Relaxed surfaces of Zr (P63/mmc)

Miller indices refer to the conventional cell with roughly a = 3.2 Å, c = 5.2 Å. A slab's termination, or an adsorbate's site, needn't be the most stable one. Unless it was free, the lattice is the bulk crystal's, which may come from another functional.

A (10-11) slab (Zr12), relaxed in r2SCAN+rVV10:
12
Lattice="3.2342 0 0 1.6171 5.8513 0 0 0 27.7056" pbc="T T F"
Zr 3.234 2.44 7.606
Zr 1.617 5.093 7.998
Zr 1.617 1.179 9.927
Zr 3.234 3.881 10.352
Zr 1.617 5.657 12.43
Zr 1.617 2.511 12.827
Zr 3.234 4.317 14.878
Zr 3.234 1.171 15.275
Zr 1.617 2.947 17.353
Zr 3.234 5.649 17.779
Zr 3.234 1.735 19.708
Zr 1.617 4.388 20.1

A (0001) slab (Zr12), relaxed in r2SCAN+rVV10:
12
Lattice="3.2342 0 0 0 5.6018 0 0 0 27.8434" pbc="T T F"
Zr 0.012 1.881 7.615
Zr 1.629 4.669 7.628
Zr 1.629 0.94 10.033
Zr 0.012 3.74 10.049
Zr 0.012 1.867 12.665
Zr 1.629 4.67 12.669
Zr 1.629 0.928 15.217
Zr 0.012 3.728 15.222
Zr 0.012 1.86 17.842
Zr 1.629 4.659 17.847
Zr 1.629 0.927 20.262
Zr 0.012 3.724 20.266

A (11-20) slab (Zr20), relaxed in r2SCAN+rVV10:
20
Lattice="5.1373 0 0 0 5.6018 0 0 0 29.5538" pbc="T T F"
Zr 1.284 1.728 7.638
Zr 3.853 3.874 7.638
Zr 3.853 0.897 9.142
Zr 1.284 4.705 9.142
Zr 1.284 1.856 10.737
Zr 3.853 3.746 10.737
Zr 3.853 0.936 12.344
Zr 1.284 4.666 12.344
Zr 1.284 1.86 13.96
Zr 3.853 3.742 13.96
Zr 3.853 0.941 15.593
Zr 1.284 4.661 15.593
Zr 1.284 1.865 17.21
Zr 3.853 3.737 17.21
Zr 3.853 0.945 18.817
Zr 1.284 4.657 18.817
Zr 1.284 1.904 20.411
Zr 3.853 3.698 20.411
Zr 3.853 1.073 21.916
Zr 1.284 4.529 21.916

A (10-10) slab (Zr12), relaxed in r2SCAN+rVV10:
12
Lattice="3.2342 0 0 0 5.1373 0 0 0 29.938" pbc="T T F"
Zr 1.617 3.853 7.601
Zr 0 1.284 8.484
Zr 0 3.853 10.298
Zr 1.617 1.284 11.245
Zr 1.617 3.853 13.096
Zr 0 1.284 14.034
Zr 0 3.853 15.904
Zr 1.617 1.284 16.842
Zr 1.617 3.853 18.693
Zr 0 1.284 19.64
Zr 0 3.853 21.454
Zr 1.617 1.284 22.337

A (10-12) slab (Zr16), relaxed in r2SCAN+rVV10:
16
Lattice="3.2342 0 0 0 7.6008 0 0 0 28.8828" pbc="T T F"
Zr 1.617 7.504 7.734
Zr 1.617 3.216 8.168
Zr 0 5.597 9.465
Zr 0 1.26 9.965
Zr 1.617 3.599 11.333
Zr 1.617 6.789 11.889
Zr 0 1.568 13.19
Zr 0 4.717 13.814
Zr 1.617 7.108 15.069
Zr 1.617 2.656 15.692
Zr 0 5.036 16.994
Zr 0 0.625 17.55
Zr 1.617 2.964 18.918
Zr 1.617 6.228 19.418
Zr 0 1.009 20.715
Zr 0 4.321 21.148

A (20-23) slab (Zr28), relaxed in r2SCAN+rVV10:
28
Lattice="3.2342 0 0 1.6171 13.273 0 0 0 29.2738" pbc="T T F"
Zr 1.617 0.058 7.832
Zr 1.617 3.342 7.795
Zr 3.234 5.998 8.574
Zr 3.234 9.38 8.769
Zr 3.234 1.773 9.859
Zr 1.617 11.785 9.851
Zr 1.617 4.41 10.686
Zr 1.617 7.595 10.78
Zr 3.234 10.036 11.929
Zr 1.617 0.03 12.06
Zr 3.234 2.633 12.91
Zr 3.234 5.808 13.05
Zr 1.617 8.297 14.04
Zr 1.617 11.504 14.213
Zr 1.617 0.858 15.061
Zr 1.617 4.065 15.234
Zr 3.234 6.553 16.224
Zr 3.234 9.728 16.364
Zr 1.617 12.331 17.213
Zr 3.234 2.325 17.345
Zr 1.617 4.766 18.493
Zr 1.617 7.951 18.588
Zr 1.617 0.576 19.423
Zr 3.234 10.588 19.415
Zr 3.234 2.981 20.504
Zr 3.234 6.363 20.7
Zr 1.617 12.303 21.441
Zr 1.617 9.019 21.479

A (11-22) slab (Zr22), relaxed in r2SCAN+rVV10:
22
Lattice="5.6018 0 0 0 6.0706 0 0 0 28.6849" pbc="T T F"
Zr 1.865 0.988 7.712
Zr 0.936 4.024 7.712
Zr 4.789 0.144 8.853
Zr 3.613 3.179 8.853
Zr 0.888 2.436 10.256
Zr 1.912 5.471 10.256
Zr 3.755 1.512 11.586
Zr 4.648 4.547 11.586
Zr 0.927 0.662 13
Zr 1.874 3.698 13
Zr 4.682 2.85 14.342
Zr 3.721 5.885 14.342
Zr 1.874 2.002 15.685
Zr 0.927 5.038 15.685
Zr 4.648 1.153 17.099
Zr 3.755 4.188 17.099
Zr 1.912 0.229 18.429
Zr 0.888 3.264 18.429
Zr 3.613 2.52 19.832
Zr 4.789 5.556 19.832
Zr 0.936 1.676 20.972
Zr 1.865 4.711 20.972

A (21-30) slab (Zr30), relaxed in r2SCAN+rVV10:
30
Lattice="5.1373 0 0 0 8.5568 0 0 0 30.1738" pbc="T T F"
Zr 1.284 6.776 7.708
Zr 3.853 4.744 8.021
Zr 1.284 1.183 8.578
Zr 3.853 7.898 8.96
Zr 1.284 4.246 9.681
Zr 3.853 2.466 9.958
Zr 1.284 7.379 10.717
Zr 3.853 5.494 11.023
Zr 1.284 1.813 11.701
Zr 3.853 8.534 12.105
Zr 1.284 4.893 12.793
Zr 3.853 3.043 13.115
Zr 1.284 7.951 13.867
Zr 3.853 6.098 14.194
Zr 1.284 2.451 14.897
Zr 3.853 0.605 15.277
Zr 1.284 5.515 15.979
Zr 3.853 3.662 16.306
Zr 1.284 0.013 17.059
Zr 3.853 6.72 17.381
Zr 1.284 3.079 18.069
Zr 3.853 1.243 18.473
Zr 1.284 6.119 19.15
Zr 3.853 4.234 19.456
Zr 1.284 0.59 20.216
Zr 3.853 7.367 20.493
Zr 1.284 3.715 21.214
Zr 3.853 1.873 21.596
Zr 1.284 6.869 22.153
Zr 3.853 4.836 22.466

A (11-21) slab (Zr20), relaxed in r2SCAN+rVV10:
20
Lattice="5.6018 0 0 2.8009 5.3858 0 0 0 29.6536" pbc="T T F"
Zr 6.605 3.323 7.749
Zr 1.717 0.141 8.356
Zr 3.643 2.678 9
Zr 7.511 5.205 9.863
Zr 6.582 2.23 10.562
Zr 4.65 4.653 11.314
Zr 3.737 1.729 12.138
Zr 7.463 4.188 12.915
Zr 0.945 1.249 13.649
Zr 4.659 3.7 14.432
Zr 3.744 0.76 15.222
Zr 1.855 3.21 16.004
Zr 0.94 0.272 16.739
Zr 4.666 2.731 17.515
Zr 6.553 5.193 18.339
Zr 1.821 2.23 19.091
Zr 3.693 4.64 19.791
Zr 4.759 1.782 20.654
Zr 6.686 4.319 21.297
Zr 1.797 1.137 21.904

A (20-21) slab (Zr24), relaxed in r2SCAN+rVV10:
24
Lattice="3.2342 0 0 1.6171 10.6496 0 0 0 30.0877" pbc="T T F"
Zr 1.617 0.819 7.666
Zr 1.617 8.914 7.804
Zr 1.617 5.909 8.877
Zr 3.234 3.136 9.185
Zr 3.234 0.25 10.266
Zr 3.234 8.199 10.345
Zr 3.234 5.234 11.483
Zr 1.617 2.503 11.835
Zr 3.234 10.143 12.91
Zr 1.617 7.427 13.107
Zr 1.617 4.484 14.25
Zr 3.234 1.755 14.483
Zr 1.617 9.431 15.605
Zr 3.234 6.702 15.838
Zr 3.234 3.759 16.981
Zr 1.617 1.043 17.177
Zr 3.234 8.683 18.252
Zr 1.617 5.953 18.605
Zr 1.617 2.988 19.743
Zr 3.234 0.287 19.821
Zr 1.617 8.051 20.903
Zr 3.234 5.277 21.21
Zr 3.234 2.272 22.284
Zr 3.234 10.368 22.422

A (10-13) slab (Zr22), relaxed in r2SCAN+rVV10:
22
Lattice="3.2342 0 0 1.6171 9.8487 0 0 0 30.8277" pbc="T T F"
Zr 3.234 9.109 8.163
Zr 1.617 2.756 8.796
Zr 1.617 6.644 8.825
Zr 3.234 0.535 10.282
Zr 3.234 4.709 10.546
Zr 3.234 7.867 11.374
Zr 1.617 2.493 12.044
Zr 1.617 5.539 13.081
Zr 3.234 0.057 13.347
Zr 3.234 3.106 14.609
Zr 3.234 7.621 14.799
Zr 1.617 0.708 16.029
Zr 1.617 5.224 16.219
Zr 1.617 8.272 17.481
Zr 3.234 2.791 17.746
Zr 3.234 5.837 18.784
Zr 1.617 0.463 19.454
Zr 1.617 3.621 20.282
Zr 1.617 7.795 20.546
Zr 3.234 1.685 22.003
Zr 3.234 5.573 22.031
Zr 3.234 9.069 22.664

A (11-23) slab (Zr26), relaxed in r2SCAN+rVV10:
26
Lattice="5.6018 0 0 2.8009 7.0659 0 0 0 29.6965" pbc="T T F"
Zr 0.871 1.59 7.732
Zr 7.387 4.516 8.23
Zr 3.656 0.574 8.832
Zr 4.732 3.504 9.232
Zr 3.635 6.433 9.749
Zr 1.895 2.432 10.49
Zr 6.5 5.443 11.029
Zr 4.728 1.334 11.61
Zr 3.738 4.311 12.189
Zr 1.848 0.219 12.771
Zr 6.543 3.199 13.392
Zr 7.475 6.184 14
Zr 3.719 2.096 14.561
Zr 4.684 5.072 15.136
Zr 0.928 0.985 15.696
Zr 1.859 3.97 16.304
Zr 6.555 6.95 16.926
Zr 4.664 2.858 17.508
Zr 3.675 5.835 18.086
Zr 1.902 1.726 18.668
Zr 6.507 4.737 19.206
Zr 4.768 0.736 19.947
Zr 3.671 3.665 20.464
Zr 4.746 6.595 20.864
Zr 6.617 2.653 21.467
Zr 7.532 5.579 21.965
